Relaxed surfaces of SiTe (R3m)

Miller indices refer to the conventional cell with roughly a = 4.0 Å, c = 10.9 Å. A slab's termination, or an adsorbate's site, needn't be the most stable one. Unless it was free, the lattice is the bulk crystal's, which may come from another functional.

A (0001) slab (3 Si and 3 Te atoms), relaxed in RPBE with the first 2 atoms held:
6
Lattice="4.1275 0 0 -2.0637 3.5745 0 0 0 22.8149" pbc="T T F"
Si 0 2.383 10.693
Te 0 0 12.122
Si 0 0 7.046
Te 2.064 1.191 8.487
Si 2.064 1.191 14.289
Te 0 2.383 15.676

A (0001) slab with C added as an adsorbate (1 C, 9 Si and 9 Te atoms), relaxed in RPBE with the first 12 atoms held:
19
Lattice="0 7.149 0 -6.1912 3.5745 0 0 0 22.8149" pbc="T T F"
Te -4.127 2.383 5.889
Te 0 2.383 5.889
Te -2.064 5.957 5.889
Si -2.064 1.191 7.276
Si -4.127 4.766 7.276
Si 0 4.766 7.276
Te 0 0 9.443
Te -2.064 3.574 9.443
Te -4.127 7.149 9.443
Si -4.127 2.383 10.872
Si 0 2.383 10.872
Si -2.064 5.957 10.872
Te -2.026 1.213 12.615
Te 0 4.722 12.615
Te -4.165 4.788 12.615
Si 0 0.563 14.382
Si -1.576 3.293 14.382
Si -4.615 6.867 14.382
C 0 2.383 14.719

A (0001) slab (9 Si and 9 Te atoms), relaxed in RPBE with the first 12 atoms held:
18
Lattice="0 7.149 0 -6.1912 3.5745 0 0 0 22.8149" pbc="T T F"
Te -4.127 2.383 5.889
Te 0 2.383 5.889
Te -2.064 5.957 5.889
Si -2.064 1.191 7.276
Si -4.127 4.766 7.276
Si 0 4.766 7.276
Te 0 0 9.443
Te -2.064 3.574 9.443
Te -4.127 7.149 9.443
Si -4.127 2.383 10.872
Si 0 2.383 10.872
Si -2.064 5.957 10.872
Te -1.975 1.243 12.778
Te 0 4.664 12.778
Te -4.216 4.817 12.778
Si 0 0.873 14.538
Si -1.308 3.138 14.538
Si -4.884 6.712 14.538

A (0001) slab (4 Si and 4 Te atoms), relaxed in r2SCAN+rVV10 with the first 4 atoms held:
8
Lattice="4.0663 0 0 -2.0332 3.5216 0 0 0 26.0566" pbc="T T F"
Si 0 2.348 10.586
Te 0 0 12.015
Si 2.033 1.174 14.042
Te 0 2.348 15.471
Si 0 0 7.059
Te 2.033 1.174 8.501
Si 0 0 17.534
Te 2.033 1.174 18.91

A (01-15) slab (9 Si and 9 Te atoms), relaxed in r2SCAN+rVV10 with the first 8 atoms held:
18
Lattice="4.0663 0 0 2.0332 6.8111 0 0 0 29.1901" pbc="T T F"
Te 4.066 2.447 11.339
Si 2.033 4.487 12.49
Te 4.066 6.223 13.126
Si 4.066 1.452 14.277
Te 2.033 3.189 14.913
Si 4.066 5.229 16.064
Te 4.066 0.154 16.7
Si 2.033 2.194 17.851
Si 2.033 6.673 7.245
Te 2.033 1.562 7.786
Si 4.066 3.73 8.983
Te 2.033 5.448 9.676
Si 2.033 0.745 10.55
Te 4.066 3.91 18.567
Si 2.033 6.07 19.576
Te 2.033 0.901 20.239
Si 4.066 3.191 21.233
Te 2.033 4.783 21.946

A (11-26) slab (12 Si and 12 Te atoms), relaxed in r2SCAN+rVV10 with the first 10 atoms held:
24
Lattice="5.8301 0 0 -2.8362 6.4468 0 0 0 29.8322" pbc="T T F"
Te 0.022 3.857 12.169
Si 3.114 3.935 12.397
Te 0.022 0.01 13.485
Si 3.114 0.088 13.713
Te 3.016 2.609 14.802
Si 0.278 2.687 15.03
Te 0.18 5.209 16.119
Si 3.272 5.287 16.347
Te 0.18 1.362 17.435
Si 3.272 1.44 17.663
Te 0.064 2.54 8.206
Si 2.34 0.058 8.549
Si 3.215 2.538 8.507
Si 0.438 4.633 9.619
Te 3.046 5.127 9.556
Te 2.889 1.323 10.855
Si 0.03 1.283 11.027
Te 3.193 3.972 18.784
Si 0.403 4.108 19.041
Te 3.19 0.16 20.027
Si 0.417 0.283 20.353
Te 0.325 2.781 21.354
Si 3.469 3.196 21.409
Te 3.38 5.448 22.588
